Relaxed structures: P-3m1 ZrS2(0001) on I4/mcm SrS2(001)

10 cells of ZrS2(0001) on 3 of SrS2(001), with [1-100] along [010]; the film is strained by −0.4% and −4.2% in the plane and +3.0% along its normal. The learned potential PET-MAD placed the film on the substrate, for up to three pairs of terminations. DFT then relaxed up to 6 Å on each side of the interface, with the rest of the substrate held and the rest of the film rigid, and the same atoms of each slab alone.

The interface (140 S, 30 Sr and 40 Zr atoms), relaxed in r2SCAN+rVV10:
210
Lattice="6.1029 0 0 0 18.3085 0 0 0 56" pbc="T T F"
S 2.316 0.745 6.82
S 3.786 5.364 6.819
S 2.316 6.848 6.82
S 3.786 11.467 6.819
S 2.316 12.951 6.82
S 3.786 17.57 6.819
Sr 3.056 3.053 8.444
Sr 0.003 6.098 8.435
Sr 3.056 9.156 8.444
Sr 0.003 12.201 8.435
Sr 3.056 15.259 8.444
Sr 0.003 18.304 8.435
S 0.743 2.308 10.29
S 5.358 3.8 10.297
S 0.743 8.41 10.29
S 5.358 9.903 10.297
S 0.743 14.513 10.29
S 5.358 16.006 10.297
S 3.799 0.743 10.395
S 2.304 5.358 10.396
S 3.799 6.846 10.395
S 2.304 11.46 10.396
S 3.799 12.949 10.395
S 2.304 17.563 10.396
Sr 0 0 12.264
Sr 3.051 3.051 12.264
Sr 0 6.103 12.264
Sr 3.051 9.154 12.264
Sr 0 12.206 12.264
Sr 3.051 15.257 12.264
S 2.308 0.743 14.173
S 5.359 2.308 14.173
S 0.743 3.795 14.173
S 3.795 5.359 14.173
S 2.308 6.846 14.173
S 5.359 8.411 14.173
S 0.743 9.898 14.173
S 3.795 11.462 14.173
S 2.308 12.949 14.173
S 5.359 14.514 14.173
S 0.743 16 14.173
S 3.795 17.565 14.173
Sr 0 0 16.082
Sr 3.051 3.051 16.082
Sr 0 6.103 16.082
Sr 3.051 9.154 16.082
Sr 0 12.206 16.082
Sr 3.051 15.257 16.082
S 3.795 0.743 17.991
S 0.743 2.308 17.991
S 5.359 3.795 17.991
S 2.308 5.359 17.991
S 3.795 6.846 17.991
S 0.743 8.411 17.991
S 5.359 9.898 17.991
S 2.308 11.462 17.991
S 3.795 12.949 17.991
S 0.743 14.514 17.991
S 5.359 16 17.991
S 2.308 17.565 17.991
Sr 0 0 19.899
Sr 3.051 3.051 19.899
Sr 0 6.103 19.899
Sr 3.051 9.154 19.899
Sr 0 12.206 19.899
Sr 3.051 15.257 19.899
S 2.326 0.76 21.746
S 3.785 5.341 21.738
S 2.315 6.853 21.739
S 3.797 17.556 21.749
S 3.794 11.451 21.77
S 2.311 12.957 21.77
S 5.349 2.314 21.858
S 0.762 3.785 21.851
S 5.348 8.411 21.852
S 0.755 9.888 21.883
S 5.353 14.521 21.893
S 0.762 15.998 21.861
Sr 0.046 0.007 23.673
Sr 3.057 3.065 23.745
Sr 6.088 6.094 23.654
Sr 3.061 9.095 23.746
Sr 0.001 12.199 23.744
Sr 3.05 15.304 23.752
S 3.892 0.74 25.266
S 2.229 5.393 25.283
S 3.835 6.744 25.322
S 2.324 11.415 25.312
S 3.756 12.956 25.298
S 2.319 17.66 25.352
S 3.153 1.138 28.432
S 0.092 2.96 28.386
S 3.16 4.774 28.42
S 0.107 6.617 28.38
S 3.156 8.471 28.392
S 0.096 10.294 28.378
S 3.158 12.113 28.445
S 0.095 13.939 28.376
S 3.16 15.773 28.391
S 0.094 17.612 28.381
Zr 1.098 1.127 29.878
Zr 4.147 2.96 29.913
Zr 1.101 4.795 29.879
Zr 4.148 6.621 29.86
Zr 1.097 8.456 29.859
Zr 4.147 10.288 29.897
Zr 1.104 12.116 29.883
Zr 4.147 13.945 29.897
Zr 1.095 15.78 29.852
Zr 4.143 17.609 29.88
S 2.099 6.631 31.344
S 5.153 1.121 31.371
S 2.08 2.962 31.368
S 5.157 4.805 31.365
S 5.154 8.445 31.352
S 2.083 10.274 31.36
S 5.158 12.118 31.373
S 2.085 13.959 31.355
S 5.156 15.778 31.356
S 2.087 17.595 31.351
S 3.08 1.13 34.315
S 0.029 2.961 34.315
S 3.08 4.792 34.315
S 0.029 6.622 34.315
S 3.08 8.453 34.315
S 0.029 10.284 34.315
S 3.08 12.115 34.315
S 0.029 13.946 34.315
S 3.08 15.777 34.315
S 0.029 17.608 34.315
Zr 1.03 1.13 35.799
Zr 4.081 2.961 35.799
Zr 1.03 4.792 35.799
Zr 4.081 6.623 35.799
Zr 1.03 8.454 35.799
Zr 4.081 10.284 35.799
Zr 1.03 12.115 35.799
Zr 4.081 13.946 35.799
Zr 1.03 15.777 35.799
Zr 4.081 17.608 35.799
S 5.078 1.131 37.281
S 2.027 2.962 37.281
S 5.078 4.793 37.281
S 2.027 6.623 37.281
S 5.078 8.454 37.281
S 2.027 10.285 37.281
S 5.078 12.116 37.281
S 2.027 13.947 37.281
S 5.078 15.778 37.281
S 2.027 17.608 37.281
S 3.08 1.13 40.346
S 0.029 2.961 40.346
S 3.08 4.792 40.346
S 0.029 6.622 40.346
S 3.08 8.453 40.346
S 0.029 10.284 40.346
S 3.08 12.115 40.346
S 0.029 13.946 40.346
S 3.08 15.777 40.346
S 0.029 17.608 40.346
Zr 1.03 1.13 41.829
Zr 4.081 2.961 41.829
Zr 1.03 4.792 41.829
Zr 4.081 6.623 41.829
Zr 1.03 8.454 41.829
Zr 4.081 10.284 41.829
Zr 1.03 12.115 41.829
Zr 4.081 13.946 41.829
Zr 1.03 15.777 41.829
Zr 4.081 17.608 41.829
S 5.078 1.131 43.312
S 2.027 2.962 43.312
S 5.078 4.793 43.312
S 2.027 6.623 43.312
S 5.078 8.454 43.312
S 2.027 10.285 43.312
S 5.078 12.116 43.312
S 2.027 13.947 43.312
S 5.078 15.778 43.312
S 2.027 17.608 43.312
S 3.021 1.131 46.26
S 6.072 2.962 46.26
S 3.021 4.793 46.26
S 6.072 6.624 46.26
S 3.021 8.454 46.26
S 6.072 10.285 46.26
S 3.021 12.116 46.26
S 6.072 13.947 46.26
S 3.021 15.778 46.26
S 6.072 17.609 46.26
Zr 0.968 1.124 47.735
Zr 4.02 2.954 47.735
Zr 0.968 4.785 47.735
Zr 4.02 6.616 47.735
Zr 0.968 8.447 47.735
Zr 4.02 10.278 47.735
Zr 0.968 12.109 47.735
Zr 4.02 13.94 47.735
Zr 0.968 15.771 47.735
Zr 4.02 17.601 47.735
S 5.019 1.132 49.217
S 1.967 2.963 49.217
S 5.019 4.794 49.217
S 1.967 6.624 49.217
S 5.019 8.455 49.217
S 1.967 10.286 49.217
S 5.019 12.117 49.217
S 1.967 13.948 49.217
S 5.019 15.779 49.217
S 1.967 17.609 49.217

The strained slab of P-3m1 ZrS2(0001) alone (80 S and 40 Zr atoms), relaxed in r2SCAN+rVV10:
120
Lattice="6.1029 0 0 0 18.3085 0 0 0 34.56" pbc="T T F"
S 3.167 1.135 6.877
S 0.116 2.966 6.876
S 3.167 4.797 6.876
S 0.116 6.627 6.875
S 3.168 8.458 6.873
S 0.117 10.291 6.874
S 3.167 12.121 6.875
S 0.116 13.951 6.876
S 3.167 15.782 6.876
S 0.116 17.613 6.877
Zr 1.111 1.134 8.356
Zr 4.163 2.965 8.354
Zr 1.112 4.796 8.356
Zr 4.163 6.627 8.355
Zr 1.112 8.458 8.351
Zr 4.163 10.289 8.351
Zr 1.112 12.119 8.356
Zr 4.164 13.95 8.355
Zr 1.112 15.78 8.354
Zr 4.163 17.611 8.356
S 5.16 1.135 9.834
S 2.11 2.966 9.835
S 5.16 4.797 9.835
S 2.109 6.629 9.834
S 5.162 8.459 9.832
S 2.111 10.288 9.832
S 5.161 12.119 9.834
S 2.11 13.951 9.835
S 5.161 15.781 9.835
S 2.109 17.613 9.835
S 3.085 1.127 12.77
S 0.034 2.958 12.77
S 3.085 4.789 12.77
S 0.034 6.62 12.77
S 3.085 8.45 12.77
S 0.034 10.281 12.77
S 3.085 12.112 12.77
S 0.034 13.943 12.77
S 3.085 15.774 12.77
S 0.034 17.605 12.77
Zr 1.035 1.127 14.254
Zr 4.087 2.958 14.254
Zr 1.035 4.789 14.254
Zr 4.087 6.62 14.254
Zr 1.035 8.451 14.254
Zr 4.087 10.282 14.254
Zr 1.035 12.113 14.254
Zr 4.087 13.943 14.254
Zr 1.035 15.774 14.254
Zr 4.087 17.605 14.254
S 5.083 1.128 15.736
S 2.032 2.959 15.736
S 5.083 4.79 15.736
S 2.032 6.621 15.736
S 5.083 8.451 15.736
S 2.032 10.282 15.736
S 5.083 12.113 15.736
S 2.032 13.944 15.736
S 5.083 15.775 15.736
S 2.032 17.606 15.736
S 3.085 1.127 18.8
S 0.034 2.958 18.8
S 3.085 4.789 18.8
S 0.034 6.62 18.8
S 3.085 8.45 18.8
S 0.034 10.281 18.8
S 3.085 12.112 18.8
S 0.034 13.943 18.8
S 3.085 15.774 18.8
S 0.034 17.605 18.8
Zr 1.035 1.127 20.284
Zr 4.087 2.958 20.284
Zr 1.035 4.789 20.284
Zr 4.087 6.62 20.284
Zr 1.035 8.451 20.284
Zr 4.087 10.282 20.284
Zr 1.035 12.113 20.284
Zr 4.087 13.943 20.284
Zr 1.035 15.774 20.284
Zr 4.087 17.605 20.284
S 5.083 1.128 21.767
S 2.032 2.959 21.767
S 5.083 4.79 21.767
S 2.032 6.621 21.767
S 5.083 8.451 21.767
S 2.032 10.282 21.767
S 5.083 12.113 21.767
S 2.032 13.944 21.767
S 5.083 15.775 21.767
S 2.032 17.606 21.767
S 3.026 1.128 24.715
S 6.077 2.959 24.715
S 3.026 4.79 24.715
S 6.077 6.621 24.715
S 3.026 8.451 24.715
S 6.077 10.282 24.715
S 3.026 12.113 24.715
S 6.077 13.944 24.715
S 3.026 15.775 24.715
S 6.077 17.606 24.715
Zr 0.973 1.121 26.19
Zr 4.025 2.952 26.19
Zr 0.973 4.782 26.19
Zr 4.025 6.613 26.19
Zr 0.973 8.444 26.19
Zr 4.025 10.275 26.19
Zr 0.973 12.106 26.19
Zr 4.025 13.937 26.19
Zr 0.973 15.768 26.19
Zr 4.025 17.599 26.19
S 5.024 1.129 27.672
S 1.972 2.96 27.672
S 5.024 4.791 27.672
S 1.972 6.621 27.672
S 5.024 8.452 27.672
S 1.972 10.283 27.672
S 5.024 12.114 27.672
S 1.972 13.945 27.672
S 5.024 15.776 27.672
S 1.972 17.607 27.672
